Relaxed structures: Pm-3m SrMg(110) on P4mm PbTiO3(100)

2 cells of SrMg(110) on 3 of PbTiO3(100), with [001] along [001]; the film is strained by −1.1% and −1.1% in the plane and +0.3% along its normal. The learned potential PET-MAD placed the film on the substrate, for up to three pairs of terminations. DFT then relaxed up to 6 Å on each side of the interface, with the rest of the substrate held and the rest of the film rigid, and the same atoms of each slab alone.

The strained slab of Pm-3m SrMg(110) alone (8 Mg and 8 Sr atoms), relaxed in r2SCAN+rVV10:
16
Lattice="0 4.1329 0 -11.686 0 0 0 0 22.4" pbc="T T F"
Sr -9.98 0.419 6.687
Sr -4.13 0.419 6.688
Mg -7.06 2.485 7.035
Mg -1.217 2.486 7.05
Mg -9.944 2.485 9.544
Mg -4.096 2.485 9.546
Sr -7.021 0.418 9.797
Sr -1.18 0.419 9.807
Sr -9.942 0.417 12.667
Sr -4.099 0.417 12.667
Mg -7.014 2.484 12.788
Mg -1.171 2.484 12.788
Mg -9.948 2.486 15.466
Mg -4.105 2.486 15.466
Sr -7.024 0.42 15.705
Sr -1.181 0.42 15.705

The interface (8 Mg, 45 O, 15 Pb, 8 Sr and 15 Ti atoms), relaxed in r2SCAN+rVV10:
91
Lattice="0 4.1329 0 -11.686 0 0 0 0 43.2" pbc="T T F"
O -11.683 2.51 6.961
O -7.788 2.51 6.961
O -3.892 2.51 6.961
O -9.738 0.468 7.071
O -5.842 0.468 7.071
O -1.947 0.468 7.071
Ti -9.741 2.236 7.15
Ti -5.845 2.236 7.15
Ti -1.95 2.236 7.15
Pb -7.791 0.076 8.814
Pb -3.896 0.076 8.814
Pb 0 0.076 8.814
O -9.738 2.512 8.959
O -5.843 2.512 8.959
O -1.948 2.512 8.959
O -9.74 0.462 10.925
O -5.844 0.462 10.925
O -1.949 0.462 10.925
Ti -9.745 2.227 10.945
Ti -5.849 2.227 10.945
Ti -1.954 2.227 10.945
O -7.79 2.549 10.922
O -3.894 2.549 10.922
O 0.001 2.549 10.922
Pb -7.791 0.016 12.858
Pb -3.895 0.016 12.858
Pb 0 0.016 12.858
O -9.738 2.542 12.858
O -5.843 2.542 12.858
O -1.948 2.542 12.858
O -9.738 0.443 14.806
O -5.843 0.443 14.806
O -1.948 0.443 14.806
Ti -9.738 2.231 14.806
Ti -5.843 2.231 14.806
Ti -1.948 2.231 14.806
O -7.791 2.542 14.806
O -3.895 2.542 14.806
O 0 2.542 14.806
Pb -7.791 0.016 16.754
Pb -3.895 0.016 16.754
Pb 0 0.016 16.754
O -9.738 2.542 16.754
O -5.843 2.542 16.754
O -1.948 2.542 16.754
O -9.738 0.443 18.701
O -5.843 0.443 18.701
O -1.948 0.443 18.701
Ti -9.738 2.231 18.701
Ti -5.843 2.231 18.701
Ti -1.948 2.231 18.701
O -7.791 2.542 18.701
O -3.895 2.542 18.701
O 0 2.542 18.701
Pb -11.636 0.013 20.591
Pb -3.943 0.012 20.591
O -1.947 2.564 20.619
O -9.727 2.549 20.656
O -5.853 2.549 20.656
Pb -7.789 4.114 20.668
Ti -1.946 2.244 22.541
O -9.802 0.447 22.624
O -5.776 0.447 22.626
O -1.947 0.44 22.585
O -7.789 2.508 22.646
O -3.888 2.571 22.571
O -0.005 2.571 22.569
Ti -9.715 2.218 22.658
Ti -5.862 2.217 22.66
Pb -3.769 4.108 24.334
Pb -0.119 4.107 24.333
O -1.947 2.614 24.424
O -9.842 2.552 24.579
O -5.735 2.551 24.581
Pb -7.785 3.937 24.765
Sr -10.401 2.014 26.872
Sr -5.165 2.017 26.877
Mg -1.921 4.025 27.574
Mg -7.782 4.048 27.938
Mg -10.733 4.059 29.85
Mg -4.949 4.06 29.879
Sr -1.997 1.983 30.353
Sr -7.842 1.998 30.538
Sr -10.758 2.002 33.227
Sr -4.915 2.002 33.227
Mg -7.83 4.069 33.347
Mg -1.987 4.069 33.347
Mg -10.764 4.071 36.026
Mg -4.921 4.071 36.026
Sr -7.84 2.005 36.265
Sr -1.997 2.005 36.265
